Relaxed surfaces of Ru5Al3 (Im-3m)

Miller indices refer to the conventional cell with roughly a = 6.0 Å. A slab's termination, or an adsorbate's site, needn't be the most stable one. Unless it was free, the lattice is the bulk crystal's, which may come from another functional.

A (110) slab (36 Al and 60 Ru atoms), relaxed in r2SCAN with the first 48 atoms held:
96
Lattice="8.4974 0 0 0 12.0172 0 0 0 25.0418" pbc="T T F"
Ru 0 0.019 5.946
Al 0 3.01 5.944
Ru 4.249 2.986 5.946
Ru 0 6.027 5.946
Al 4.249 6.003 5.944
Al 0 9.018 5.944
Ru 4.249 8.994 5.946
Al 4.249 12.012 5.944
Ru 2.124 1.502 6.054
Ru 6.373 1.502 6.054
Ru 2.124 4.506 6.055
Ru 6.373 4.506 6.055
Ru 2.124 7.511 6.054
Ru 6.373 7.511 6.054
Ru 2.124 10.515 6.055
Ru 6.373 10.515 6.055
Ru 0 1.498 8.063
Ru 4.249 1.507 8.063
Al 2.119 3.007 8.119
Al 6.378 3.007 8.119
Ru 0 4.513 8.063
Ru 4.249 4.5 8.063
Al 2.13 6.005 8.119
Al 6.368 6.005 8.119
Ru 0 7.506 8.063
Ru 4.249 7.515 8.063
Al 2.119 9.016 8.119
Al 6.378 9.016 8.119
Ru 0 10.522 8.063
Ru 4.249 10.509 8.063
Al 2.13 12.014 8.119
Al 6.368 12.014 8.119
Al 0 0 10.209
Ru 4.249 0 10.209
Ru 2.124 1.502 10.209
Ru 6.373 1.502 10.209
Ru 0 3.004 10.209
Al 4.249 3.004 10.209
Ru 2.124 4.506 10.209
Ru 6.373 4.506 10.209
Al 0 6.009 10.209
Ru 4.249 6.009 10.209
Ru 2.124 7.511 10.209
Ru 6.373 7.511 10.209
Ru 0 9.013 10.209
Al 4.249 9.013 10.209
Ru 2.124 10.515 10.209
Ru 6.373 10.515 10.209
Al 2.12 0.001 12.332
Al 6.378 0.001 12.332
Ru 0 1.496 12.325
Ru 4.249 1.508 12.325
Al 2.129 3.003 12.332
Al 6.369 3.003 12.332
Ru 0 4.512 12.323
Ru 4.249 4.501 12.323
Al 2.12 6.01 12.332
Al 6.378 6.01 12.332
Ru 0 7.505 12.325
Ru 4.249 7.517 12.325
Al 2.129 9.012 12.332
Al 6.369 9.012 12.332
Ru 0 10.52 12.323
Ru 4.249 10.51 12.323
Al 4.249 -0.001 14.42
Ru 2.124 1.502 14.43
Ru 6.373 1.502 14.43
Al 0 3.005 14.42
Ru 2.124 4.506 14.428
Ru 6.373 4.506 14.428
Al 4.249 6.008 14.42
Ru 2.124 7.511 14.43
Ru 6.373 7.511 14.43
Al 0 9.014 14.42
Ru 2.124 10.515 14.428
Ru 6.373 10.515 14.428
Ru 0 0.001 14.521
Ru 4.249 3.003 14.521
Ru 0 6.009 14.521
Ru 4.249 9.012 14.521
Al 2.044 0.001 16.535
Al 6.453 0.001 16.535
Ru 4.249 1.415 16.535
Ru 0 1.589 16.535
Al 2.204 3.003 16.535
Al 6.293 3.003 16.535
Ru 0 4.43 16.533
Ru 4.249 4.583 16.533
Al 2.044 6.01 16.535
Al 6.453 6.01 16.535
Ru 4.249 7.423 16.535
Ru 0 7.598 16.535
Al 2.204 9.011 16.535
Al 6.293 9.011 16.535
Ru 0 10.439 16.533
Ru 4.249 10.591 16.533

A (110) slab with F added as an adsorbate (36 Al, 1 F and 60 Ru atoms), relaxed in r2SCAN with the first 48 atoms held:
97
Lattice="8.4974 0 0 0 12.0172 0 0 0 25.0418" pbc="T T F"
Ru 0 0.019 5.946
Al 0 3.01 5.944
Ru 4.249 2.986 5.946
Ru 0 6.027 5.946
Al 4.249 6.003 5.944
Al 0 9.018 5.944
Ru 4.249 8.994 5.946
Al 4.249 12.012 5.944
Ru 2.124 1.502 6.054
Ru 6.373 1.502 6.054
Ru 2.124 4.506 6.055
Ru 6.373 4.506 6.055
Ru 2.124 7.511 6.054
Ru 6.373 7.511 6.054
Ru 2.124 10.515 6.055
Ru 6.373 10.515 6.055
Ru 0 1.498 8.063
Ru 4.249 1.507 8.063
Al 2.119 3.007 8.119
Al 6.378 3.007 8.119
Ru 0 4.513 8.063
Ru 4.249 4.5 8.063
Al 2.13 6.005 8.119
Al 6.368 6.005 8.119
Ru 0 7.506 8.063
Ru 4.249 7.515 8.063
Al 2.119 9.016 8.119
Al 6.378 9.016 8.119
Ru 0 10.522 8.063
Ru 4.249 10.509 8.063
Al 2.13 12.014 8.119
Al 6.368 12.014 8.119
Al 0 0 10.209
Ru 4.249 0 10.209
Ru 2.124 1.502 10.209
Ru 6.373 1.502 10.209
Ru 0 3.004 10.209
Al 4.249 3.004 10.209
Ru 2.124 4.506 10.209
Ru 6.373 4.506 10.209
Al 0 6.009 10.209
Ru 4.249 6.009 10.209
Ru 2.124 7.511 10.209
Ru 6.373 7.511 10.209
Ru 0 9.013 10.209
Al 4.249 9.013 10.209
Ru 2.124 10.515 10.209
Ru 6.373 10.515 10.209
Al 6.374 0.003 12.327
Ru 0 1.493 12.323
Ru 4.247 1.514 12.321
Al 2.126 3.003 12.332
Al 6.373 3.004 12.328
Ru 0.001 4.515 12.323
Ru 4.247 4.496 12.319
Al 2.118 6.016 12.346
Al 6.374 6.008 12.327
Ru 0 7.502 12.322
Ru 4.24 7.521 12.32
Al 2.12 9.012 12.344
Al 6.366 9.012 12.328
Ru 0 10.522 12.319
Ru 4.24 10.506 12.318
Al 2.117 12.013 12.345
Al 4.241 0.003 14.392
Ru 2.12 1.506 14.435
Ru 6.373 1.503 14.426
Al 8.495 3.004 14.403
Ru 2.12 4.502 14.434
Ru 6.374 4.505 14.424
Al 4.242 6.005 14.394
Ru 6.369 7.506 14.415
Al 8.483 9.014 14.393
Ru 6.368 10.52 14.412
Ru 4.251 3.005 14.523
Ru 8.496 6.017 14.537
Ru 2.117 7.527 14.475
Ru 4.247 9.011 14.516
Ru 2.116 10.5 14.47
Ru 8.494 12.01 14.535
Al 2.017 0.011 16.534
Al 6.483 0.012 16.529
Ru 4.257 1.394 16.525
Ru 0.01 1.62 16.535
Al 6.274 3.001 16.531
Ru 0.01 4.396 16.533
Ru 4.258 4.601 16.525
Al 2.019 5.997 16.533
Al 6.483 5.998 16.528
Ru 4.261 7.37 16.517
Ru 8.413 7.632 16.511
Al 6.219 9.012 16.51
Ru 8.414 10.401 16.506
Ru 4.259 10.645 16.512
Al 2.238 3.001 16.551
Al 2.334 9.011 16.641
F 1.183 9.005 17.998
